Relaxed structures: Fm-3m Ag(100) on Pnma BeAl2O4(010)

10 cells of Ag(100) on 2 of BeAl2O4(010), with [021] along [001]; the film is strained by +2.7% and −3.3% in the plane and +0.5% along its normal. The learned potential PET-MAD placed the film on the substrate, for up to three pairs of terminations. DFT then relaxed up to 6 Å on each side of the interface, with the rest of the substrate held and the rest of the film rigid, and the same atoms of each slab alone.

The interface (Ag60Al48Be24O96), relaxed in r2SCAN+rVV10:
228
Lattice="8.8292 0 0 0 9.3773 0 0 0 43.2" pbc="T T F"
O 3.257 8.018 7.306
O 7.672 8.018 7.306
O 0.931 1.437 7.492
O 5.346 1.437 7.492
Al 4.34 9.311 7.54
Al 8.755 9.311 7.54
Be 1.858 0.814 8.672
Be 6.273 0.814 8.672
O 0.894 4.022 8.716
O 5.309 4.022 8.716
O 3.102 5.615 8.658
O 7.517 5.615 8.658
Al 2.436 7.301 8.742
Al 6.85 7.301 8.742
O 3.402 0.886 8.797
O 7.817 0.886 8.797
O 1.136 8.678 8.759
O 5.55 8.678 8.759
Al 0.092 2.456 8.895
Al 4.506 2.456 8.895
Be 0.144 5.353 8.88
Be 4.559 5.353 8.88
Al 2.172 4.665 9.919
Al 6.587 4.665 9.919
O 1.042 6.223 9.89
O 5.456 6.223 9.89
O 1.134 1.477 10.058
O 5.549 1.477 10.058
O 3.304 3.137 10.159
O 7.719 3.137 10.159
O 3.301 7.865 10.235
O 7.716 7.865 10.235
Al 0.002 9.361 10.154
Al 4.416 9.361 10.154
O 1.258 3.849 11.43
Be 4.104 3.845 11.443
O 5.673 3.849 11.43
Be 8.518 3.845 11.443
O 3.343 5.314 11.42
O 7.758 5.314 11.42
Al 0.031 6.799 11.434
Al 4.445 6.799 11.434
O 3.275 0.636 11.486
O 7.689 0.636 11.486
Al 2.188 2.153 11.477
Al 6.603 2.153 11.477
O 0.952 8.513 11.479
Be 2.506 8.518 11.496
O 5.367 8.513 11.479
Be 6.921 8.518 11.496
O 3.34 3.157 12.736
O 7.755 3.157 12.736
O 3.282 7.845 12.736
O 7.697 7.845 12.736
Al 0 0 12.819
Al 4.415 0 12.819
Al 2.207 4.689 12.819
Al 6.622 4.689 12.819
O 1.133 1.532 12.902
O 5.547 1.532 12.902
O 1.075 6.221 12.902
O 5.489 6.221 12.902
O 3.474 0.847 14.184
O 7.889 0.847 14.184
Be 1.916 0.871 14.184
Be 6.331 0.871 14.184
Al 4.392 2.556 14.184
Al 8.807 2.556 14.184
O 1.067 4.059 14.184
O 5.481 4.059 14.184
O 3.148 5.536 14.184
O 7.562 5.536 14.184
Be 0.291 5.56 14.184
Be 4.706 5.56 14.184
Al 2.23 7.244 14.184
Al 6.644 7.244 14.184
O 1.141 8.748 14.184
O 5.555 8.748 14.184
Al 0 0 15.549
Al 4.415 0 15.549
O 1.133 1.532 15.466
O 5.547 1.532 15.466
Al 2.207 4.689 15.549
Al 6.622 4.689 15.549
O 1.075 6.221 15.466
O 5.489 6.221 15.466
O 3.34 3.157 15.633
O 7.755 3.157 15.633
O 3.282 7.845 15.633
O 7.697 7.845 15.633
O 3.274 0.629 16.914
O 7.688 0.629 16.914
Al 2.185 2.133 16.914
Al 6.6 2.133 16.914
O 1.267 3.841 16.914
Be 4.123 3.818 16.914
O 5.681 3.841 16.914
Be 8.538 3.818 16.914
O 3.348 5.318 16.914
O 7.763 5.318 16.914
Al 0.022 6.821 16.914
Al 4.437 6.821 16.914
O 0.941 8.53 16.914
Be 2.499 8.506 16.914
O 5.355 8.53 16.914
Be 6.913 8.506 16.914
O 3.34 3.157 18.196
O 7.755 3.157 18.196
O 3.282 7.845 18.196
O 7.697 7.845 18.196
Al 0 0 18.279
Al 4.415 0 18.279
Al 2.207 4.689 18.279
Al 6.622 4.689 18.279
O 1.133 1.532 18.363
O 5.547 1.532 18.363
O 1.075 6.221 18.363
O 5.489 6.221 18.363
Al 4.397 2.548 19.617
Al 8.814 2.547 19.615
O 1.072 4.057 19.627
O 5.485 4.057 19.622
Be 0.297 5.54 19.602
Be 4.71 5.542 19.602
O 3.157 5.553 19.634
O 7.571 5.555 19.627
Al 2.229 7.258 19.649
Al 6.643 7.26 19.649
Be 1.896 0.844 19.656
O 3.465 0.838 19.67
Be 6.311 0.847 19.657
O 7.88 0.837 19.671
O 1.135 8.754 19.681
O 5.549 8.756 19.681
O 1.096 1.562 20.934
O 5.508 1.565 20.936
O 1.091 6.209 20.853
O 5.5 6.209 20.854
O 3.352 3.219 21.028
O 7.762 3.215 21.019
Al 2.211 4.719 20.995
Al 6.621 4.717 20.979
Al 4.377 0.036 21.173
Al 8.791 0.04 21.175
O 3.244 7.827 21.21
O 7.657 7.835 21.208
Al 2.312 2.224 22.187
Al 6.721 2.236 22.189
Be 2.344 8.697 22.22
Be 6.759 8.703 22.223
O 1.236 3.809 22.348
O 5.64 3.831 22.346
O 7.76 5.364 22.344
Al 0.171 6.791 22.287
Al 4.587 6.787 22.299
O 3.093 0.647 22.369
O 7.505 0.657 22.374
Be 4.093 3.861 22.417
Be 8.515 3.861 22.398
O 3.341 5.362 22.391
O 0.881 8.47 22.432
O 5.296 8.47 22.428
O 7.632 3.165 23.537
O 3.222 3.131 23.557
Al 2.148 4.728 23.721
Al 6.598 4.767 23.675
O 1.018 6.108 23.713
O 5.52 6.172 23.716
Ag 4.212 2.106 25.61
Ag 5.981 7.737 25.585
Ag 0.718 0.27 25.739
Ag 6.888 1.156 25.676
Ag 8.669 6.793 25.671
Ag 3.337 8.706 25.761
Ag 1.581 3.119 25.898
Ag 7.764 3.982 25.893
Ag 5.061 4.89 25.865
Ag 2.503 5.909 25.994
Ag 5.139 0.267 27.699
Ag 7.729 8.64 27.684
Ag 2.497 1.189 27.784
Ag 8.636 2.052 27.81
Ag 5.97 3.002 27.78
Ag 6.886 5.911 27.761
Ag 4.272 6.906 27.84
Ag 1.559 7.803 27.818
Ag 3.365 3.989 27.885
Ag 0.675 4.95 27.888
Ag 0.686 0.239 29.871
Ag 6.874 1.164 29.858
Ag 4.241 2.118 29.876
Ag 1.581 3.041 29.887
Ag 7.746 3.971 29.868
Ag 5.133 4.968 29.869
Ag 2.467 5.909 29.883
Ag 8.634 6.824 29.874
Ag 6.013 7.783 29.866
Ag 3.361 8.724 29.879
Ag 5.115 0.255 31.946
Ag 2.466 1.192 31.946
Ag 8.647 2.13 31.946
Ag 5.998 3.068 31.946
Ag 3.349 4.005 31.946
Ag 0.701 4.943 31.946
Ag 6.881 5.881 31.946
Ag 4.232 6.819 31.946
Ag 1.583 7.756 31.946
Ag 7.764 8.694 31.946
Ag 0.695 0.258 34.004
Ag 6.875 1.195 34.004
Ag 4.226 2.133 34.004
Ag 1.578 3.071 34.004
Ag 7.758 4.009 34.004
Ag 5.109 4.946 34.004
Ag 2.461 5.884 34.004
Ag 8.641 6.822 34.004
Ag 5.992 7.76 34.004
Ag 3.343 8.697 34.004
Ag 5.108 0.256 36.021
Ag 2.459 1.194 36.021
Ag 8.64 2.131 36.021
Ag 5.991 3.069 36.021
Ag 3.342 4.007 36.021
Ag 0.693 4.945 36.021
Ag 6.874 5.882 36.021
Ag 4.225 6.82 36.021
Ag 1.576 7.758 36.021
Ag 7.757 8.695 36.021

The strained slab of Fm-3m Ag(100) alone (Ag60), relaxed in r2SCAN+rVV10:
60
Lattice="8.8292 0 0 0 9.3773 0 0 0 24" pbc="T T F"
Ag 0.71 0.267 6.898
Ag 6.89 1.205 6.898
Ag 4.241 2.142 6.898
Ag 1.593 3.08 6.898
Ag 7.773 4.018 6.898
Ag 5.124 4.955 6.898
Ag 2.476 5.893 6.898
Ag 8.656 6.831 6.898
Ag 6.007 7.769 6.898
Ag 3.358 8.707 6.898
Ag 5.125 0.266 8.916
Ag 2.476 1.204 8.916
Ag 8.657 2.141 8.916
Ag 6.008 3.079 8.916
Ag 3.359 4.017 8.916
Ag 0.711 4.955 8.916
Ag 6.891 5.892 8.916
Ag 4.242 6.83 8.916
Ag 1.593 7.768 8.916
Ag 7.774 8.706 8.916
Ag 0.711 0.265 10.973
Ag 6.892 1.203 10.973
Ag 4.243 2.141 10.973
Ag 1.594 3.079 10.973
Ag 7.775 4.016 10.973
Ag 5.126 4.954 10.973
Ag 2.477 5.892 10.973
Ag 8.658 6.829 10.973
Ag 6.009 7.767 10.973
Ag 3.36 8.705 10.973
Ag 5.127 0.265 13.027
Ag 2.478 1.202 13.027
Ag 8.659 2.14 13.027
Ag 6.01 3.078 13.027
Ag 3.361 4.016 13.027
Ag 0.713 4.953 13.027
Ag 6.893 5.891 13.027
Ag 4.244 6.829 13.027
Ag 1.595 7.766 13.027
Ag 7.776 8.704 13.027
Ag 0.707 0.268 15.085
Ag 6.887 1.205 15.085
Ag 4.238 2.143 15.085
Ag 1.589 3.081 15.085
Ag 7.77 4.019 15.085
Ag 5.121 4.956 15.085
Ag 2.472 5.894 15.085
Ag 8.653 6.832 15.085
Ag 6.004 7.769 15.085
Ag 3.355 8.707 15.085
Ag 5.12 0.266 17.102
Ag 2.471 1.204 17.102
Ag 8.652 2.142 17.102
Ag 6.003 3.079 17.102
Ag 3.354 4.017 17.102
Ag 0.705 4.955 17.102
Ag 6.886 5.892 17.102
Ag 4.237 6.83 17.102
Ag 1.588 7.768 17.102
Ag 7.769 8.706 17.102
